Relaxed surfaces of Co3Ge3LaK (P4/nmm)

Miller indices refer to the conventional cell with roughly a = 4.1 Å, c = 17.7 Å. A slab's termination, or an adsorbate's site, needn't be the most stable one. Unless it was free, the lattice is the bulk crystal's, which may come from another functional.

A (001) slab (12 Co, 12 Ge, 4 K and 4 La atoms), relaxed in r2SCAN+rVV10:
32
Lattice="5.7941 0 0 0 5.9338 0 0 0 30.9637" pbc="T T F"
K 4.346 0 7.697
K 1.449 2.967 7.697
Ge 1.449 0 9.381
Ge 4.346 2.967 9.381
Co 0 1.483 10.488
Co 2.897 1.483 10.488
Co 0 4.45 10.488
Co 2.897 4.45 10.488
Ge 4.346 0 11.592
Ge 1.449 2.967 11.592
La 1.449 0 12.964
La 4.346 2.967 12.964
Ge 4.346 0 14.358
Ge 1.449 2.967 14.358
Co 0 1.483 15.482
Co 2.897 1.483 15.482
Co 0 4.45 15.482
Co 2.897 4.45 15.482
Ge 1.449 0 16.606
Ge 4.346 2.967 16.606
La 4.346 0 18
La 1.449 2.967 18
Ge 1.449 0 19.371
Ge 4.346 2.967 19.371
Co 0 1.483 20.475
Co 2.897 1.483 20.475
Co 0 4.45 20.475
Co 2.897 4.45 20.475
Ge 4.346 0 21.583
Ge 1.449 2.967 21.583
K 1.449 0 23.267
K 4.346 2.967 23.267

A (101) slab (36 Co, 36 Ge, 12 K and 12 La atoms), relaxed in r2SCAN+rVV10:
96
Lattice="8.2934 0 0 -4.0479 18.1666 0 0 0 28.5243" pbc="T T F"
Ge 0.759 11.234 7.438
Ge 4.906 11.234 7.438
Co -1.312 11.679 8.151
Co 2.835 11.679 8.151
K -1.286 8.653 8.647
K 2.861 8.653 8.647
La 0.821 14.177 8.671
La 4.968 14.177 8.671
Ge -3.29 17.255 9.499
Ge 0.856 17.255 9.499
Co -1.209 16.223 9.614
Co 2.938 16.223 9.614
Co 0.81 11.076 9.859
Co 4.957 11.076 9.859
Ge 0.718 1.68 10.225
Ge 4.865 1.68 10.225
K 0.731 4.944 10.294
K 4.878 4.944 10.294
Ge -1.267 12.052 10.373
Ge 2.879 12.052 10.373
Co 2.794 2.514 10.92
Co 6.941 2.514 10.92
Ge -1.251 14.537 11.128
Ge 2.896 14.537 11.128
Co -3.313 15.64 11.331
Co 0.834 15.64 11.331
Ge 0.781 9.223 11.43
Ge 4.928 9.223 11.43
Co -1.292 10.257 11.883
Co 2.855 10.257 11.883
La -1.255 18.057 11.91
La 2.891 18.057 11.91
Co 0.746 2.37 12.598
Co 4.893 2.37 12.598
La 0.79 12.667 12.649
La 4.937 12.667 12.649
Ge 2.816 3.489 12.99
Ge 6.963 3.489 12.99
K -1.312 7.052 13.07
K 2.835 7.052 13.07
Co -1.279 15.157 13.345
Co 2.868 15.157 13.345
Ge -3.35 16.237 13.576
Ge 0.797 16.237 13.576
Co 0.781 9.695 13.806
Co 4.928 9.695 13.806
Ge -1.295 10.767 14.187
Ge 2.852 10.767 14.187
Ge 0.702 0.778 14.337
Ge 4.849 0.778 14.337
Co 2.773 1.849 14.719
Co 6.919 1.849 14.719
Ge -1.291 13.474 14.948
Ge 2.856 13.474 14.948
Co 0.785 14.554 15.179
Co 4.932 14.554 15.179
K 0.719 4.493 15.454
K 4.865 4.493 15.454
Ge 0.738 8.056 15.534
Ge 4.885 8.056 15.534
Co -1.339 9.175 15.926
Co 2.808 9.175 15.926
La -1.284 17.044 15.875
La 2.863 17.044 15.875
Co 0.699 1.288 16.642
Co 4.846 1.288 16.642
La 0.761 11.654 16.614
La 4.908 11.654 16.614
Ge 2.773 2.321 17.094
Ge 6.919 2.321 17.094
Co -1.328 14.071 17.193
Co 2.819 14.071 17.193
Ge 0.757 15.174 17.397
Ge 4.903 15.174 17.397
Co 0.76 9.03 17.605
Co 4.907 9.03 17.605
K -1.324 6.601 18.231
K 2.823 6.601 18.231
Ge -3.374 17.659 18.151
Ge 0.773 17.659 18.151
Ge -1.311 9.865 18.299
Ge 2.836 9.865 18.299
Co 2.744 0.468 18.665
Co 6.89 0.468 18.665
Co 0.715 13.488 18.91
Co 4.862 13.488 18.91
Ge -1.351 12.456 19.025
Ge 2.796 12.456 19.025
K 0.693 2.892 19.877
K 4.84 2.892 19.877
La -1.315 15.534 19.853
La 2.832 15.534 19.853
Co -3.329 18.033 20.373
Co 0.818 18.033 20.373
Ge 2.795 0.311 21.086
Ge 6.942 0.311 21.086

A (100) slab (36 Co, 36 Ge, 12 K and 12 La atoms), relaxed in r2SCAN+rVV10:
96
Lattice="8.2934 0 0 0 17.6873 0 0 0 26.0039" pbc="T T F"
K 2.953 10.644 6.984
K 7.1 10.644 6.984
Ge 2.995 5.712 7.647
Ge 7.141 5.712 7.647
Ge 2.891 13.976 7.684
Ge 7.038 13.976 7.684
Ge 2.917 16.756 7.741
Ge 7.064 16.756 7.741
La 2.957 2.605 7.913
La 7.104 2.605 7.913
Co 0.927 4.859 8.093
Co 5.074 4.859 8.093
Co 0.838 0.026 8.175
Co 4.985 0.026 8.175
Co 0.829 12.996 8.218
Co 4.976 12.996 8.218
K 0.889 7.653 9.564
K 5.036 7.653 9.564
Co 3.012 12.623 9.733
Co 7.158 12.623 9.733
Ge 0.917 11.301 9.786
Ge 5.064 11.301 9.786
La 0.864 15.305 9.798
La 5.011 15.305 9.798
Co 2.976 0.14 9.911
Co 7.123 0.14 9.911
Co 2.963 4.966 9.975
Co 7.11 4.966 9.975
Ge 0.891 1.275 10.089
Ge 5.038 1.275 10.089
Ge 0.881 3.881 10.127
Ge 5.027 3.881 10.127
Co 0.888 12.595 11.792
Co 5.035 12.595 11.792
Ge 2.953 13.731 11.819
Ge 7.1 13.731 11.819
K 2.951 9.874 11.872
K 7.098 9.874 11.872
Ge 2.922 16.596 11.917
Ge 7.069 16.596 11.917
Co 0.847 0.002 12.024
Co 4.993 0.002 12.024
La 2.924 2.599 12.133
La 7.07 2.599 12.133
Co 0.846 5.089 12.123
Co 4.993 5.089 12.123
Ge 2.912 6.177 12.059
Ge 7.058 6.177 12.059
Ge 0.84 11.511 13.945
Ge 4.986 11.511 13.945
Co 2.906 12.599 13.881
Co 7.052 12.599 13.881
La 0.828 15.089 13.871
La 4.974 15.089 13.871
Co 2.905 17.685 13.979
Co 7.052 17.685 13.979
Ge 0.829 1.091 14.087
Ge 4.976 1.091 14.087
K 0.8 7.814 14.132
K 4.947 7.814 14.132
Ge 0.798 3.956 14.184
Ge 4.945 3.956 14.184
Co 2.863 5.092 14.212
Co 7.01 5.092 14.212
Ge 2.871 13.806 15.877
Ge 7.017 13.806 15.877
Ge 2.861 16.412 15.915
Ge 7.007 16.412 15.915
Co 0.788 12.722 16.029
Co 4.935 12.722 16.029
Co 0.776 17.547 16.093
Co 4.922 17.547 16.093
La 2.887 2.382 16.206
La 7.034 2.382 16.206
Ge 2.834 6.386 16.218
Ge 6.981 6.386 16.218
Co 0.74 5.064 16.271
Co 4.887 5.064 16.271
K 2.862 10.034 16.44
K 7.009 10.034 16.44
Co 2.922 4.691 17.786
Co 7.069 4.691 17.786
Co 2.913 17.662 17.829
Co 7.06 17.662 17.829
Co 2.825 12.828 17.911
Co 6.971 12.828 17.911
La 0.794 15.083 18.091
La 4.941 15.083 18.091
Ge 0.834 0.931 18.263
Ge 4.981 0.931 18.263
Ge 0.86 3.711 18.32
Ge 5.007 3.711 18.32
Ge 0.757 11.976 18.357
Ge 4.903 11.976 18.357
K 0.798 7.043 19.02
K 4.945 7.043 19.02

A (102) slab (48 Co, 48 Ge, 16 K and 16 La atoms), relaxed in r2SCAN+rVV10:
128
Lattice="8.2934 0 0 0.1976 19.5341 0 0 0 30.2205" pbc="T T F"
Ge 0.829 9.015 7.66
Ge 4.975 9.015 7.66
Ge 2.9 14.036 8.185
Ge 7.047 14.036 8.185
K 2.901 6.363 8.441
K 7.048 6.363 8.441
Co 2.903 9.345 8.442
Co 7.05 9.345 8.442
Ge 0.835 19.056 8.458
Ge 4.982 19.056 8.458
Co 0.827 14.55 8.958
Co 4.974 14.55 8.958
Co 2.722 0.185 9.223
Co 6.869 0.185 9.223
K 0.678 2.713 9.224
K 4.825 2.713 9.224
La 0.858 11.752 9.248
La 5.005 11.752 9.248
La 2.938 16.964 9.674
La 7.084 16.964 9.674
Co 0.864 8.667 10.048
Co 5.011 8.667 10.048
Co 2.965 13.962 10.588
Co 7.112 13.962 10.588
Ge 2.928 9.589 10.704
Ge 7.074 9.589 10.704
Co 0.88 19.273 10.866
Co 5.026 19.273 10.866
Ge 0.884 14.939 11.213
Ge 5.031 14.939 11.213
Ge 0.813 6.62 11.266
Ge 4.96 6.62 11.266
Ge 2.747 0.839 11.403
Ge 6.894 0.839 11.403
Ge 2.912 11.982 11.848
Ge 7.059 11.982 11.848
Co 2.89 7.569 11.857
Co 7.036 7.569 11.857
Ge 0.881 17.38 12.253
Ge 5.028 17.38 12.253
K 2.84 4.254 12.425
K 6.987 4.254 12.425
Co 0.841 12.956 12.403
Co 4.988 12.956 12.403
Co 2.961 18.404 12.744
Co 7.108 18.404 12.744
La 0.811 9.806 13.06
La 4.958 9.806 13.06
La 2.922 15.298 13.59
La 7.069 15.298 13.59
Co 0.78 6.644 13.67
Co 4.926 6.644 13.67
K 0.688 1.304 13.842
K 4.835 1.304 13.842
Ge 2.851 7.61 14.199
Ge 6.997 7.61 14.199
Co 2.891 12.099 14.194
Co 7.037 12.099 14.194
Co 0.88 17.518 14.617
Co 5.026 17.518 14.617
Ge 0.815 13.076 14.724
Ge 4.962 13.076 14.724
Ge 0.704 4.733 15.098
Ge 4.85 4.733 15.098
Ge 2.949 18.499 15.122
Ge 7.096 18.499 15.122
Ge 2.837 10.157 15.497
Ge 6.984 10.157 15.497
Co 2.773 5.715 15.603
Co 6.92 5.715 15.603
Co 0.762 11.134 16.027
Co 4.909 11.134 16.027
Ge 0.802 15.622 16.022
Ge 4.949 15.622 16.022
K 2.767 2.394 16.378
K 6.913 2.394 16.378
La 0.73 7.934 16.63
La 4.877 7.934 16.63
Co 2.873 16.588 16.55
Co 7.02 16.588 16.55
La 2.842 13.426 17.161
La 6.989 13.426 17.161
Co 0.692 4.828 17.477
Co 4.838 4.828 17.477
Co 2.812 10.276 17.817
Co 6.959 10.276 17.817
K 0.812 18.978 17.795
K 4.959 18.978 17.795
Ge 2.771 5.852 17.967
Ge 6.918 5.852 17.967
Ge 0.741 11.25 18.373
Ge 4.887 11.25 18.373
Co 0.763 15.664 18.363
Co 4.91 15.664 18.363
Ge 0.708 2.86 18.818
Ge 4.855 2.86 18.818
Ge 2.768 8.293 19.007
Ge 6.915 8.293 19.007
Ge 2.839 16.612 18.955
Ge 6.986 16.612 18.955
Co 2.773 3.959 19.355
Co 6.92 3.959 19.355
Ge 0.725 13.643 19.517
Ge 4.872 13.643 19.517
Co 0.687 9.27 19.632
Co 4.834 9.27 19.632
Co 2.789 14.565 20.173
Co 6.935 14.565 20.173
La 0.715 6.269 20.547
La 4.862 6.269 20.547
K 2.777 0.986 20.997
K 6.924 0.986 20.997
Co 0.733 3.514 20.997
Co 4.88 3.514 20.997
La 2.794 11.48 20.973
La 6.941 11.48 20.973
Co 2.825 8.683 21.262
Co 6.972 8.683 21.262
Ge 2.817 4.176 21.762
Ge 6.964 4.176 21.762
Co 0.75 13.888 21.779
Co 4.896 13.888 21.779
K 0.751 16.87 21.779
K 4.898 16.87 21.779
Ge 0.753 9.197 22.035
Ge 4.899 9.197 22.035
Ge 2.824 14.218 22.56
Ge 6.971 14.218 22.56

A (103) slab (48 Co, 48 Ge, 16 K and 16 La atoms), relaxed in r2SCAN+rVV10 with the first 52 atoms held:
128
Lattice="8.2934 0 0 -3.8503 21.622 0 0 0 31.16" pbc="T T F"
Co 0.864 10.296 13.037
Co 5.01 10.296 13.037
Ge -1.111 17.688 13.167
Ge 3.036 17.688 13.167
La 0.814 7.039 13.281
La 4.961 7.039 13.281
Co 0.765 3.827 13.556
Co 4.912 3.827 13.556
Ge 0.913 14.667 13.576
Ge 5.06 14.667 13.576
Ge 2.838 4.733 14.193
Ge 6.985 4.733 14.193
Co -1.16 15.573 14.213
Co 2.987 15.573 14.213
La -1.21 12.36 14.488
La 2.937 12.36 14.488
Ge 0.716 1.712 14.602
Ge 4.862 1.712 14.602
Co -1.259 9.104 14.732
Co 2.888 9.104 14.732
Co 2.789 2.635 15.251
Co 6.936 2.635 15.251
Ge 0.814 10.022 15.378
Ge 4.961 10.022 15.378
K -1.111 20.881 15.412
K 3.036 20.881 15.412
K 0.913 17.756 15.748
K 5.06 17.756 15.748
Ge 2.838 6.993 15.782
Ge 6.985 6.993 15.782
Co 0.864 14.38 15.909
Co 5.01 14.38 15.909
Co 0.765 7.911 16.428
Co 4.912 7.911 16.428
Ge -1.21 15.303 16.558
Ge 2.937 15.303 16.558
La 0.716 4.655 16.672
La 4.862 4.655 16.672
Co 0.666 1.442 16.947
Co 4.813 1.442 16.947
Ge 0.814 12.282 16.967
Ge 4.961 12.282 16.967
Ge 2.739 2.348 17.584
Ge 6.886 2.348 17.584
Co -1.259 13.188 17.604
Co 2.888 13.188 17.604
La -1.308 9.976 17.879
La 2.838 9.976 17.879
Ge -3.234 20.949 17.993
Ge 0.913 20.949 17.993
Co 2.789 6.719 18.123
Co 6.936 6.719 18.123
Ge 0.848 6.866 7.846
Ge 4.994 6.866 7.846
K 2.917 4.027 8.387
K 7.064 4.027 8.387
Co -1.225 7.075 8.649
Co 2.921 7.075 8.649
Ge -1.221 11.859 9.008
Ge 2.926 11.859 9.008
La 0.874 9.445 9.754
La 5.021 9.445 9.754
Co 0.853 12.288 9.834
Co 5 12.288 9.834
Ge 0.906 16.844 10.054
Ge 5.053 16.844 10.054
Co 0.877 6.292 10.178
Co 5.024 6.292 10.178
Ge -1.207 7.146 10.926
Ge 2.939 7.146 10.926
La -1.163 14.606 10.919
La 2.984 14.606 10.919
Co -1.153 17.385 10.913
Co 2.994 17.385 10.913
Ge 0.817 4.154 11.195
Ge 4.964 4.154 11.195
Co -1.159 11.498 11.376
Co 2.988 11.498 11.376
K -3.2 19.873 11.353
K 0.947 19.873 11.353
K 2.84 1.675 11.938
K 6.987 1.675 11.938
Co 2.893 5.016 11.866
Co 7.04 5.016 11.866
Ge 0.906 12.409 12.117
Ge 5.053 12.409 12.117
Ge -1.215 9.371 12.383
Ge 2.932 9.371 12.383
Co 0.964 16.716 12.468
Co 5.111 16.716 12.468
Co 2.689 0.299 18.692
Co 6.835 0.299 18.692
Ge 0.721 7.644 18.777
Ge 4.867 7.644 18.777
Ge 2.746 4.606 19.043
Ge 6.893 4.606 19.043
K 0.813 15.34 19.222
K 4.959 15.34 19.222
Co 0.759 11.999 19.294
Co 4.906 11.999 19.294
Co 0.665 5.517 19.784
Co 4.811 5.517 19.784
K -1.145 18.764 19.807
K 3.002 18.764 19.807
Ge -1.311 12.861 19.965
Ge 2.836 12.861 19.965
La 0.669 2.409 20.241
La 4.816 2.409 20.241
Ge 0.713 9.869 20.234
Ge 4.86 9.869 20.234
Co -3.191 21.252 20.247
Co 0.955 21.252 20.247
Co -1.371 10.723 20.982
Co 2.776 10.723 20.982
Ge 2.747 0.171 21.106
Ge 6.893 0.171 21.106
Co 2.799 4.727 21.326
Co 6.946 4.727 21.326
La 2.778 7.57 21.406
La 6.925 7.57 21.406
Ge 0.726 5.156 22.152
Ge 4.873 5.156 22.152
Co 0.731 9.94 22.511
Co 4.878 9.94 22.511
K 0.735 12.988 22.773
K 4.882 12.988 22.773
Ge -1.342 10.149 23.314
Ge 2.805 10.149 23.314

A (112) slab (36 Co, 36 Ge, 12 K and 12 La atoms), relaxed in r2SCAN+rVV10:
96
Lattice="5.7941 0 0 0 18.6561 0 0 0 32.1536" pbc="T T F"
K 4.345 11.113 6.905
Ge 4.346 0.06 8.135
Co 0.226 4.067 8.322
Co 2.673 4.068 8.321
La 1.449 1.247 8.495
Ge 1.448 11.217 8.451
Ge 4.345 2.532 8.876
K 4.346 6.762 9.067
Ge 4.346 13.241 9.273
Co 3 17.323 9.441
Co 5.691 17.322 9.441
La 1.448 14.495 9.593
Ge 1.449 5.333 9.868
Co 0.025 11.689 10.178
Co 2.872 11.689 10.177
Ge 4.345 15.601 10.235
Co 0.019 3.452 10.639
Co 2.879 3.452 10.639
K 1.448 8.649 10.559
Ge 1.449 17.949 11.022
Ge 4.345 10.125 11.159
La 4.346 0.633 11.396
Ge 1.449 1.902 11.727
Co 2.902 16.344 11.936
Co 5.789 16.344 11.936
Ge 1.448 12.231 11.983
Ge 4.346 4.032 12.418
La 4.345 13.46 12.533
Ge 1.448 14.767 12.911
K 1.449 5.514 13.026
Co 0.002 10.657 12.969
Co 2.895 10.657 12.969
K 4.345 7.606 13.343
Co 2.901 2.47 13.493
Co 5.791 2.47 13.494
Ge 4.346 16.958 13.691
Ge 1.448 9.089 13.987
La 1.449 18.303 14.178
Ge 4.346 0.955 14.6
Co 0.001 15.388 14.669
Co 2.896 15.388 14.669
Ge 4.345 11.173 14.754
La 1.448 12.482 15.238
Ge 1.449 3.012 15.308
Ge 4.346 13.842 15.713
K 4.346 4.461 15.763
Co 2.899 9.624 15.767
Co 5.792 9.624 15.767
Co 0.002 1.483 16.387
Co 2.895 1.483 16.387
K 1.448 6.646 16.391
Ge 1.449 15.921 16.44
Ge 4.345 8.095 16.846
La 4.346 17.281 16.916
Ge 1.449 18.59 17.399
Co 2.898 14.375 17.484
Co 5.793 14.375 17.484
Ge 1.448 10.152 17.553
La 4.346 11.46 17.976
Ge 4.346 2.018 18.167
Ge 1.448 12.805 18.462
Co 0.003 8.637 18.66
Co 2.893 8.637 18.66
K 1.449 3.501 18.811
K 4.346 5.593 19.128
Co 2.899 0.45 19.185
Co 5.793 0.45 19.185
Ge 4.346 14.995 19.243
La 1.449 16.302 19.621
Ge 1.448 7.075 19.736
Co 0.005 13.419 20.218
Co 2.892 13.419 20.218
Ge 4.346 17.532 20.171
Ge 4.346 9.204 20.426
La 1.448 10.474 20.758
Ge 1.449 0.982 20.994
Ge 4.346 11.814 21.131
Co 2.915 7.655 21.514
Co 5.775 7.655 21.515
K 4.346 2.458 21.594
Ge 1.449 14.162 21.919
Co 2.922 18.073 21.976
Co 5.769 18.074 21.976
Ge 4.345 5.774 22.286
La 4.346 15.268 22.561
Co 0.103 12.44 22.712
Co 2.794 12.44 22.712
Ge 1.449 16.522 22.881
K 1.448 4.345 23.087
Ge 1.449 8.575 23.278
La 4.345 9.859 23.659
Ge 4.346 18.546 23.702
Co 3.121 7.038 23.832
Co 5.568 7.039 23.831
Ge 1.448 11.047 24.019
K 1.449 18.65 25.248
